Relaxed structures from a DFT study of an O vacancy near the interface of amorphous Al2O3 on amorphous InGa3Zn2O8

They can include metastable forms and reference structures, such as a clean host or a free molecule. Learned potentials proposed many of the starting structures, and made any amorphous part.

A periodic cell (Al52Ga30In10O157Zn20, charge +2), relaxed in r2SCAN:
269
Lattice="11 0 0 0 11 0 0 0 25.3497" pbc="T T T"
Ga 8.279 4.372 0.233
O 7.895 9.143 0.239
Al 7.166 7.503 0.343
O 0.34 9.918 0.268
Zn 7.165 0.04 0.374
In 2.476 3.715 0.462
O 5.478 6.978 0.456
Zn 3.734 0.619 0.582
Ga 3.547 7.256 0.888
Ga 9.661 9.087 0.932
Ga 5.414 5.027 0.986
O 8.163 6.111 0.979
O 5.741 3.074 1.196
O 3.58 5.353 1.162
O 1.666 7.855 1.195
In 0.35 6.249 1.459
O 3.418 10.038 1.623
O 3.051 2.14 1.697
O 9.096 3.633 1.664
O 0.286 1.006 1.778
Zn 10.822 2.856 1.781
Zn 1.548 9.788 1.884
O 6.222 0.22 2.095
O 9.065 10.418 2.178
O 9.975 7.709 2.347
O 0.891 4.372 2.351
Ga 6.044 1.956 2.578
O 7.124 7.99 2.645
O 4.011 7.74 2.7
O 5.944 5.388 2.783
Zn 8.409 6.51 2.886
Ga 10.322 0.279 3.222
Ga 5.652 7.165 3.334
Zn 8.377 3.852 3.393
Ga 3.969 9.767 3.353
In 7.333 9.956 3.366
Ga 2.891 1.908 3.474
O 0.496 9.789 3.596
O 1.011 6.638 3.723
O 7.409 2.278 3.774
O 4.721 2.424 3.885
Zn 4.788 4.447 3.946
Ga 10.836 8.056 3.982
O 2.951 0.215 4.063
Ga 1.369 4.701 4.101
Zn 2.852 7.072 4.216
O 10.097 1.759 4.332
O 8.612 5.393 4.409
O 5.51 9.674 4.355
O 1.874 2.877 4.616
O 3.165 5.192 4.705
O 8.689 10.593 4.89
O 3.052 8.804 4.979
Ga 8.362 1.457 5.174
O 5.332 7.158 5.152
Zn 1.744 10.262 5.152
Ga 5.472 2.353 5.62
O 5.949 4.147 5.62
O 10.128 7.95 5.63
O 0.553 4.654 5.797
Zn 10.699 2.875 5.886
Ga 4.706 8.79 5.938
O 6.698 1.081 6.07
In 7.784 4.98 6.344
Zn 4.803 5.808 6.367
O 8.753 2.84 6.453
In 2.447 3.801 6.592
Zn 10.793 6.271 6.635
In 9.16 9.52 6.675
O 0.662 10.239 6.685
O 4.036 2.359 6.768
O 4.574 10.399 6.947
O 7.129 9.113 7.201
Ga 6.349 10.761 7.369
O 0.947 2.442 7.461
O 9.251 5.691 7.535
O 1.401 6.995 7.473
O 6.31 5.988 7.618
O 3.687 5.034 7.736
O 4.268 8.003 7.734
Zn 1.505 0.58 7.759
Ga 0.917 8.692 7.777
O 8.89 0.223 8.047
In 8.058 2.182 8.443
O 10.16 8.791 8.425
Ga 4.458 1.862 8.482
Ga 3.886 9.74 8.628
O 6.149 1.124 8.671
Zn 2.966 6.685 8.682
In 6.212 7.781 8.776
O 3.154 0.671 8.88
Ga 5.458 4.786 8.918
O 7.152 3.976 8.991
O 2.08 9.422 8.956
Ga 0.381 2.723 9.247
Zn 8.826 5.112 9.315
O 9.649 3.189 9.521
O 5.508 9.668 9.602
O 0.273 0.845 9.697
O 4.536 3.247 9.677
O 1.659 3.937 9.792
Ga 9.597 10.927 9.768
O 4.887 6.264 9.916
O 7.843 7.203 9.93
Ga 9.552 7.856 9.877
O 10.209 6.228 10.331
Zn 1.928 0.007 10.358
O 8.204 0.982 10.538
Zn 6.289 0.214 10.564
O 2.321 6.912 10.695
Ga 3.109 3.317 10.823
O 9.794 9.447 10.928
In 0.869 5.405 11.172
O 3.023 9.833 11.366
O 2.436 1.749 11.522
In 9.111 2.598 11.636
Zn 7.728 6.327 11.735
Ga 4.291 6.425 11.684
Ga 2.202 8.346 11.939
O 5.294 1.057 12.021
O 10.985 3.538 11.961
O 3.48 4.681 12.022
O 8.204 4.493 12.119
O 5.969 6.982 12.332
Zn 3.651 0.216 12.557
O 10.259 1.121 12.798
Ga 1.043 1.577 12.783
Ga 9.808 9.085 12.767
O 8.424 7.866 12.92
O 3.439 7.487 13.038
O 0.599 8.32 12.962
O 0.683 5.621 13.285
Ga 6.159 1.901 13.368
O 1.909 0.085 13.506
Ga 6.655 8.291 13.477
O 8.005 2.145 13.601
O 5.979 3.716 13.638
Al 0.043 4.054 13.685
Zn 4.118 4.204 13.743
O 6.539 10.089 13.75
Al 7.803 4.13 13.809
O 1.252 2.839 14.077
Al 0.719 7.05 14.245
O 9.685 10.059 14.323
Ga 9.411 0.984 14.55
O 9.522 4.053 14.589
O 7.487 5.653 14.773
Al 3.718 7.532 14.85
O 4.2 5.742 15.027
O 5.515 1.412 15.087
O 5.771 7.67 15.072
O 3.302 9.338 15.095
Al 1.945 10.509 15.145
O 10.307 7.304 15.233
O 2.064 6.811 15.316
Al 6.47 10.896 15.288
O 3.301 3.446 15.465
Al 5.878 5.857 15.623
Al 8.762 6.531 15.72
Al 1.439 2.512 15.843
Al 2.549 5.116 15.843
Al 9.939 9.025 15.758
O 8.073 0.394 15.911
O 10.509 1.912 15.902
O 2.301 0.969 16.055
Al 4.821 2.752 16.139
O 0.838 4.288 16.095
O 8.31 8.276 16.108
O 0.601 9.719 16.09
Al 9.829 3.591 16.387
O 5.848 4.19 16.467
O 5.731 9.867 16.49
Al 6.612 8.291 16.718
Al 4.059 9.435 16.701
O 9.002 5.224 16.933
O 8.123 2.895 17.008
O 4.082 7.71 16.972
O 6.715 6.47 17.179
Al 7.35 4.463 17.373
Al 8.057 1.213 17.501
O 2.673 5.288 17.59
O 4.442 2.003 17.65
O 2.958 10.244 17.708
O 1.605 2.565 17.793
Al 1.145 9.688 17.834
Al 2.785 1.089 17.926
Al 2.879 6.981 18.018
O 10.361 3.508 18.208
Al 1.157 4.373 18.15
O 1.507 8.02 18.243
O 6.64 0.608 18.39
O 10.357 9.161 18.395
O 0.168 5.827 18.466
O 6.904 8.637 18.452
O 0.99 0.28 18.646
O 9.408 0.808 18.587
Al 10.98 1.841 18.574
Al 9.552 5.162 18.942
Al 7.343 6.952 18.962
Al 10.888 7.487 19.017
O 7.534 4.952 19.078
Al 5.298 1.655 19.223
O 9.094 6.962 19.17
Al 6.49 10.114 19.44
Al 9.502 10.248 19.506
O 3.516 6.715 19.636
O 3.556 1.065 19.656
O 4.899 9.373 19.921
O 1.726 4.304 20.012
O 6.294 2.922 20.081
O 0.48 1.955 20.293
O 6.106 6.669 20.269
O 7.992 9.915 20.403
Al 1.044 0.258 20.524
Al 6.288 4.745 20.482
Al 4.7 7.736 20.503
O 9.91 4.812 20.648
Al 3.036 5.308 20.57
O 2.258 9.909 20.597
O 5.819 0.539 20.714
O 0.598 7.364 20.734
Al 3.934 10.68 20.699
O 10.535 10.367 20.907
O 4.506 4.475 21.025
Al 1.309 3.09 21.282
Al 6.824 1.933 21.529
Al 1.804 8.471 21.509
Al 0.255 5.742 21.569
O 3.546 7.955 21.871
O 8.487 2.578 22.041
O 7.284 4.959 22.002
O 2.181 5.781 22.119
Al 9.024 4.362 22.156
Al 7.747 9.762 22.169
O 1.131 0.541 22.313
O 2.766 2.672 22.254
O 3.932 0.068 22.467
O 0.325 3.955 22.455
O 7.413 0.465 22.747
Al 4.275 3.65 22.701
O 6.157 9.287 22.674
Al 10.74 10.316 22.717
O 5.747 2.591 22.819
O 9.963 6.115 22.75
O 9.234 9.127 22.875
Al 2.593 1.051 23.078
Al 3.381 6.697 23.107
O 0.957 8.94 23.052
Al 5.563 10.868 23.133
O 4.75 5.619 23.247
Al 6.509 5.694 23.417
Al 8.648 1.616 23.564
Al 9.301 7.477 23.587
O 10.093 0.599 23.951
O 7.59 6.994 23.953
O 9.273 3.959 24.066
Al 0.044 4.046 24.173
O 4.06 3.235 24.472
O 2.822 7.592 24.483
O 2.189 0.672 24.725
Al 5.838 2.533 24.728
O 5.365 0.629 24.756
O 6.567 4.495 24.787
Al 1.132 8.372 24.78
O 7.619 1.894 24.972
O 10.388 7.675 25.019
O 0.973 5.214 25.081
O 0.548 2.66 25.152
Al 0.473 0.804 25.278

A periodic cell (Al52Ga30In10O157Zn20, charge +2), relaxed in r2SCAN:
269
Lattice="11 0 0 0 11 0 0 0 25.3497" pbc="T T T"
O 7.878 9.37 0.18
Ga 8.332 3.895 0.305
Al 6.915 7.891 0.335
O 0.338 9.935 0.255
Zn 7.227 0.239 0.387
O 5.38 7.058 0.392
In 2.455 3.749 0.499
Zn 3.727 0.622 0.614
Ga 3.433 7.224 0.921
Ga 9.65 9.153 0.922
Ga 5.421 5.053 0.984
O 8.98 5.511 1.087
O 5.749 3.089 1.212
O 3.598 5.345 1.205
O 1.55 7.783 1.206
In 0.05 6.186 1.31
O 3.398 10.009 1.609
O 3.065 2.153 1.693
O 8.95 2.882 1.725
O 0.407 0.965 1.826
Zn 10.859 2.818 1.819
Zn 1.523 9.747 1.891
O 6.265 0.287 2.101
O 9.097 10.503 2.151
O 0.834 4.39 2.309
O 7.095 7.95 2.292
O 9.848 7.799 2.353
Ga 6.073 2.013 2.621
O 6.009 5.479 2.737
Zn 8.344 6.374 2.725
O 3.96 7.714 2.7
Ga 10.364 0.3 3.241
Ga 5.651 7.267 3.3
Ga 3.958 9.735 3.337
In 7.394 9.949 3.262
Zn 8.594 3.693 3.38
Ga 2.905 1.91 3.47
O 0.501 9.779 3.622
O 0.959 6.644 3.76
O 4.705 2.483 3.873
Zn 4.837 4.519 3.92
O 7.304 2.342 3.954
Ga 10.775 8.045 3.952
O 3.026 0.213 4.077
Ga 1.337 4.727 4.053
Zn 2.789 7.078 4.225
O 5.595 9.46 4.177
O 8.632 5.309 4.311
O 10.055 1.766 4.357
O 1.841 2.879 4.567
O 3.159 5.195 4.662
O 8.672 10.562 4.864
O 3.136 8.794 4.977
O 5.443 7.109 5.138
Zn 1.8 10.232 5.146
Ga 8.337 1.415 5.226
Ga 5.534 2.368 5.576
O 5.935 4.184 5.614
O 10.076 7.933 5.613
O 0.547 4.655 5.77
Zn 10.676 2.9 5.903
Ga 4.815 8.743 5.927
O 6.687 1.046 6.122
In 7.789 4.996 6.251
Zn 4.811 5.803 6.377
O 8.74 2.828 6.485
In 2.464 3.807 6.517
Zn 10.789 6.27 6.604
O 4.061 2.373 6.712
In 9.098 9.468 6.655
O 0.686 10.235 6.66
O 4.608 10.371 6.881
O 7.064 9.056 7.136
O 0.956 2.464 7.441
O 9.231 5.681 7.488
O 1.378 7.006 7.458
Ga 6.36 10.74 7.459
O 6.323 5.944 7.635
Zn 1.488 0.604 7.71
O 3.66 5.039 7.716
O 4.279 7.975 7.707
Ga 0.903 8.704 7.769
O 8.769 0.173 8.042
Ga 4.428 1.881 8.434
O 10.143 8.816 8.416
In 8.027 2.204 8.46
Ga 3.878 9.732 8.548
O 6.116 1.165 8.692
Zn 2.94 6.676 8.666
O 3.143 0.656 8.814
In 6.198 7.754 8.772
Ga 5.462 4.777 8.942
O 2.098 9.382 8.953
O 7.145 3.975 9.128
Ga 0.378 2.727 9.225
Zn 8.806 5.124 9.278
O 9.65 3.192 9.51
O 5.535 9.713 9.502
O 0.256 0.83 9.636
O 4.495 3.249 9.652
Ga 9.571 10.924 9.741
O 1.637 3.944 9.8
O 4.873 6.266 9.917
O 7.835 7.223 9.931
Ga 9.546 7.869 9.872
O 10.201 6.232 10.291
Zn 1.927 10.997 10.312
O 8.198 0.997 10.529
Zn 6.258 0.257 10.558
O 2.309 6.908 10.7
Ga 3.089 3.323 10.82
O 9.787 9.458 10.921
In 0.842 5.41 11.169
O 3.01 9.845 11.365
O 2.408 1.744 11.499
In 9.095 2.62 11.628
Zn 7.713 6.335 11.734
Ga 4.274 6.43 11.686
Ga 2.193 8.353 11.932
O 5.278 1.069 12.035
O 10.968 3.548 11.97
O 3.482 4.678 12.024
O 8.207 4.514 12.143
O 5.955 7 12.33
Zn 3.625 0.231 12.555
O 10.243 1.135 12.797
Ga 1.027 1.589 12.781
Ga 9.797 9.1 12.761
O 8.413 7.88 12.918
O 3.427 7.496 13.041
O 0.588 8.331 12.958
O 0.67 5.63 13.284
Ga 6.149 1.913 13.38
O 1.893 0.1 13.515
Ga 6.647 8.303 13.484
O 7.996 2.158 13.609
O 5.974 3.729 13.656
Al 0.029 4.064 13.692
Al 7.797 4.145 13.827
Zn 4.113 4.218 13.751
O 6.534 10.101 13.764
O 1.241 2.848 14.082
Al 0.71 7.06 14.241
O 9.676 10.074 14.319
Ga 9.4 1.001 14.552
O 9.514 4.07 14.609
O 7.478 5.667 14.794
Al 3.708 7.545 14.854
O 4.195 5.757 15.036
O 5.509 1.428 15.102
O 5.767 7.686 15.084
O 3.288 9.351 15.102
O 10.298 7.314 15.229
Al 1.929 10.521 15.154
O 2.053 6.822 15.315
Al 6.464 10.911 15.3
O 3.294 3.459 15.473
Al 5.87 5.873 15.644
Al 8.758 6.54 15.734
Al 9.929 9.036 15.745
Al 1.427 2.523 15.85
Al 2.541 5.13 15.85
O 8.067 0.409 15.924
O 10.497 1.928 15.911
O 2.286 0.978 16.066
O 0.831 4.301 16.108
O 8.309 8.288 16.122
O 0.583 9.73 16.106
Al 4.814 2.769 16.152
Al 9.82 3.606 16.406
O 5.84 4.208 16.492
O 5.723 9.883 16.503
Al 6.609 8.311 16.732
Al 4.049 9.451 16.706
O 8.116 2.912 17.032
O 8.993 5.241 16.957
O 4.072 7.726 16.978
O 6.705 6.492 17.203
Al 7.339 4.478 17.407
Al 8.055 1.228 17.515
O 2.669 5.308 17.595
O 4.426 2.015 17.66
O 2.95 10.254 17.72
O 1.595 2.577 17.803
Al 2.773 1.098 17.937
Al 1.13 9.7 17.853
Al 2.87 7 18.025
O 10.356 3.526 18.23
Al 1.159 4.389 18.162
O 1.499 8.034 18.266
O 6.633 0.636 18.409
O 10.361 9.18 18.446
O 0.17 5.843 18.49
O 6.908 8.667 18.467
O 9.405 0.824 18.604
Al 10.978 1.857 18.594
O 0.989 0.294 18.666
Al 9.552 5.184 18.96
Al 7.342 6.978 18.977
Al 10.885 7.502 19.049
O 7.531 4.974 19.114
Al 5.282 1.683 19.234
O 9.092 6.983 19.184
Al 6.492 10.142 19.46
Al 9.495 10.271 19.539
O 3.507 6.75 19.646
O 3.546 1.077 19.672
O 1.758 4.312 20.007
O 4.909 9.395 19.958
O 6.241 2.97 20.101
O 0.489 1.972 20.31
O 6.108 6.702 20.288
O 7.983 9.945 20.438
Al 1.043 0.271 20.545
Al 6.28 4.795 20.534
Al 4.695 7.755 20.517
Al 3.025 5.351 20.59
O 2.258 9.918 20.624
O 5.815 0.569 20.731
O 9.901 4.863 20.675
Al 3.933 10.699 20.722
O 0.58 7.373 20.779
O 10.525 10.399 20.94
O 4.501 4.549 21.073
Al 1.346 3.107 21.274
Al 6.795 1.965 21.53
Al 1.806 8.479 21.541
Al 0.235 5.759 21.63
O 8.457 2.616 21.937
O 3.56 7.972 21.9
O 7.276 5.037 22.085
O 2.187 5.816 22.143
Al 8.994 4.38 22.15
Al 7.76 9.824 22.213
O 1.141 0.556 22.331
O 2.787 2.69 22.27
O 0.365 3.98 22.436
O 3.951 0.086 22.49
Al 4.271 3.708 22.725
Al 10.739 10.335 22.745
O 7.42 0.531 22.777
O 5.74 2.649 22.836
O 9.906 6.073 22.835
O 6.193 9.322 22.778
O 9.227 9.121 22.893
Al 2.605 1.067 23.089
Al 3.396 6.718 23.144
O 0.947 8.951 23.071
Al 5.58 10.914 23.172
O 4.777 5.651 23.316
Al 8.709 1.761 23.52
Al 6.536 5.738 23.554
Al 9.265 7.482 23.641
O 10.088 0.642 23.955
O 9.314 3.706 24.011
Al 0.072 3.999 24.15
O 7.594 7.047 24.198
O 4.056 3.301 24.497
O 2.788 7.607 24.504
O 2.21 0.676 24.731
Al 5.773 2.571 24.736
O 5.368 0.692 24.783
Al 1.109 8.372 24.798
O 7.598 2.037 24.915
O 6.657 4.564 24.908
O 0.991 5.199 25.016
O 10.347 7.726 25.032
O 0.568 2.65 25.185
Al 0.504 0.806 25.301

A periodic cell (Al52Ga30In10O157Zn20), relaxed in r2SCAN:
269
Lattice="11 0 0 0 11 0 0 0 25.3497" pbc="T T T"
Ga 8.352 3.914 0.233
O 7.84 9.401 0.196
O 0.276 9.916 0.283
In 2.507 3.909 0.445
Zn 7.52 0.324 0.708
Zn 3.593 0.667 0.681
O 5.568 7.28 0.707
Ga 5.533 5.267 0.93
Ga 9.563 9.095 0.912
Ga 3.469 7.386 0.988
O 3.684 5.498 1.117
O 5.78 3.174 1.183
O 8.969 5.461 1.165
In 10.994 6.201 1.243
O 1.528 7.731 1.169
O 8.958 2.824 1.615
O 2.986 2.283 1.673
Zn 10.903 2.875 1.69
O 3.282 10.094 1.731
O 0.347 0.994 1.763
Zn 1.428 9.702 1.902
O 8.966 10.55 2.133
O 6.252 0.35 2.196
O 0.803 4.457 2.308
O 9.861 7.805 2.316
Ga 6.028 2.101 2.612
O 5.992 5.527 2.767
Zn 8.299 6.41 2.753
O 3.918 7.82 2.792
O 7.257 7.994 3.127
Ga 10.273 0.377 3.152
Zn 8.674 3.684 3.277
Ga 5.613 7.299 3.342
Ga 2.815 2.007 3.454
Ga 3.84 9.855 3.454
In 7.277 10.012 3.475
O 0.367 9.832 3.599
O 0.932 6.715 3.85
O 7.263 2.457 3.946
O 4.636 2.551 3.857
Zn 4.768 4.587 3.885
Ga 10.693 8.072 3.956
O 2.86 0.341 4.134
Ga 1.26 4.807 4.067
O 9.998 1.859 4.275
O 8.705 5.247 4.305
Zn 2.775 7.135 4.319
O 5.407 9.753 4.401
O 1.744 2.942 4.577
O 3.097 5.21 4.663
O 8.653 10.681 4.931
O 2.933 8.908 5.047
Zn 1.588 10.348 5.127
Ga 8.304 1.525 5.209
O 5.145 7.215 5.169
Ga 5.488 2.459 5.551
O 5.896 4.272 5.606
O 10.03 7.999 5.637
O 0.514 4.699 5.814
Zn 10.701 2.904 5.857
Ga 4.602 8.845 5.981
O 6.644 1.146 6.109
In 7.805 4.993 6.214
Zn 4.793 5.848 6.411
O 8.752 2.864 6.501
In 2.436 3.858 6.521
Zn 10.743 6.326 6.591
O 4.048 2.439 6.728
In 9.125 9.577 6.698
O 0.539 10.293 6.689
O 4.529 10.442 6.996
O 7.09 9.167 7.213
O 0.953 2.453 7.437
Ga 6.305 10.812 7.383
O 9.191 5.732 7.493
O 1.344 7.047 7.454
O 6.307 6.008 7.65
O 3.629 5.086 7.745
Zn 1.501 0.577 7.763
O 4.209 8.043 7.797
Ga 0.854 8.736 7.76
O 8.857 0.254 8.089
Ga 4.439 1.921 8.442
In 8.04 2.218 8.487
O 10.118 8.831 8.47
O 6.123 1.169 8.697
Zn 2.878 6.697 8.708
Ga 3.857 9.784 8.68
In 6.18 7.824 8.776
O 3.143 0.741 8.89
Ga 5.448 4.829 8.945
O 2.019 9.542 8.885
O 7.127 3.997 9.084
Ga 0.372 2.736 9.207
Zn 8.776 5.13 9.261
O 9.656 3.226 9.54
O 5.489 9.707 9.629
O 0.25 0.876 9.715
O 4.501 3.294 9.658
O 1.613 3.954 9.826
Ga 9.588 10.94 9.799
Ga 9.511 7.904 9.925
O 4.858 6.297 9.964
O 7.784 7.321 9.979
Zn 1.909 0.043 10.363
O 10.06 6.226 10.39
Zn 6.297 0.245 10.563
O 8.206 1.013 10.569
O 2.097 6.924 10.613
Ga 3.084 3.343 10.821
O 9.803 9.477 10.989
In 0.745 5.388 11.199
O 3.005 9.799 11.302
O 2.454 1.744 11.504
In 9.162 2.599 11.678
Zn 7.863 6.309 11.735
Ga 4.451 6.359 11.767
Ga 2.203 8.289 11.882
O 3.54 4.668 12.041
O 5.316 1.026 12.055
O 0.005 3.527 12.072
O 8.204 4.456 12.137
O 6.095 6.896 12.413
Zn 3.673 0.166 12.513
O 10.288 1.043 12.806
Ga 1.063 1.545 12.769
Ga 9.867 9.117 12.846
O 3.505 7.474 12.966
O 8.521 7.838 12.966
O 0.644 8.338 12.99
O 0.672 5.65 13.3
Ga 6.19 1.863 13.401
O 1.966 0.049 13.482
Ga 6.759 8.239 13.534
O 8.035 2.108 13.62
O 5.992 3.674 13.671
Al 0.166 4.064 13.85
Zn 4.109 4.122 13.768
Al 7.834 4.091 13.827
O 6.589 10.035 13.772
O 1.381 2.779 14.038
Al 0.729 7.075 14.274
O 9.728 10.021 14.444
Ga 9.457 0.939 14.576
O 9.543 4.025 14.592
O 7.512 5.607 14.791
Al 3.767 7.508 14.803
O 4.218 5.707 15.005
O 5.532 1.36 15.116
O 5.786 7.616 15.086
O 3.405 9.31 15.082
Al 2.034 10.477 15.122
O 2.119 6.829 15.273
O 10.364 7.286 15.335
Al 6.5 10.845 15.308
O 3.323 3.434 15.515
Al 5.891 5.791 15.618
Al 8.803 6.494 15.718
Al 1.52 2.511 15.813
O 8.091 0.375 15.911
O 10.572 1.907 15.88
O 0.852 4.302 15.856
Al 2.555 5.144 15.852
O 2.341 0.949 16.04
Al 9.985 8.999 15.951
O 0.721 9.658 16.036
O 8.299 8.214 16.085
Al 4.83 2.699 16.166
Al 9.864 3.574 16.377
O 5.86 4.128 16.477
O 5.779 9.81 16.515
Al 6.626 8.215 16.73
Al 4.112 9.365 16.724
O 9.05 5.193 16.933
O 8.164 2.881 16.957
O 4.118 7.654 17.014
O 6.732 6.376 17.179
Al 7.378 4.431 17.363
Al 8.057 1.219 17.472
O 2.657 5.308 17.6
O 4.398 1.956 17.667
O 2.976 10.2 17.659
O 1.639 2.579 17.761
Al 1.22 9.631 17.768
Al 2.774 1.031 17.914
Al 2.954 6.979 18.148
O 10.277 9.128 18.104
O 10.415 3.481 18.194
O 1.492 7.963 18.235
O 6.627 0.635 18.327
Al 1.294 4.341 18.354
O 9.451 0.821 18.49
Al 0.018 1.812 18.53
O 6.937 8.55 18.454
O 0.998 0.226 18.573
O 0.222 5.737 18.608
Al 7.341 6.846 18.927
Al 9.558 5.068 18.956
Al 10.845 7.447 18.954
O 7.59 4.795 19.087
O 9.088 6.876 19.076
Al 5.225 1.582 19.222
Al 6.468 10.086 19.354
Al 9.54 10.248 19.35
O 3.487 0.949 19.675
O 4.838 9.352 19.675
O 3.572 6.79 19.771
O 1.993 4.24 20.073
O 6.086 6.481 20.135
O 0.572 1.911 20.243
O 6.045 2.926 20.157
O 8.037 10.045 20.23
Al 1.091 0.164 20.472
Al 6.24 4.718 20.546
O 5.799 0.472 20.618
O 2.205 9.75 20.589
O 9.863 4.71 20.684
O 0.263 7.52 20.679
Al 4.993 7.839 20.663
Al 3.889 10.487 20.684
Al 3.029 5.504 20.828
O 10.533 10.349 20.77
Al 1.405 3.031 21.256
O 4.462 4.632 21.419
Al 6.64 1.809 21.515
Al 0.116 5.843 21.538
Al 1.807 8.162 21.536
O 6.27 8.631 21.755
O 1.872 6.255 21.919
O 3.662 8.178 21.886
Al 7.69 9.582 21.908
O 8.329 2.345 21.982
O 7.276 4.894 22.051
Al 8.951 4.202 22.153
O 1.116 0.414 22.271
O 2.792 2.441 22.252
O 0.499 3.977 22.4
O 4.025 10.889 22.509
Al 10.718 10.199 22.59
Al 4.216 3.406 22.681
O 9.192 9.072 22.712
O 9.866 6.05 22.781
O 7.188 0.103 22.855
O 5.711 2.49 22.866
O 0.905 8.846 23.037
Al 2.594 0.814 23.052
Al 8.52 1.358 23.473
Al 6.671 5.801 23.458
O 5.096 6.438 23.46
Al 4.319 7.968 23.48
Al 9.326 7.494 23.556
Al 5.474 10.613 23.587
O 10.034 0.49 23.873
O 9.316 3.775 23.95
O 7.649 7.164 24.041
Al 0.085 3.98 24.077
O 4.092 3.468 24.443
O 2.995 8.116 24.639
O 2.154 0.563 24.704
Al 5.736 2.538 24.768
Al 1.139 8.424 24.783
O 5.178 0.791 24.897
O 7.571 1.922 24.871
O 6.708 4.646 24.856
O 0.972 5.182 24.994
O 10.341 7.726 24.993
Al 6.578 8.284 24.986
O 0.553 2.61 25.094
Al 0.445 0.767 25.237
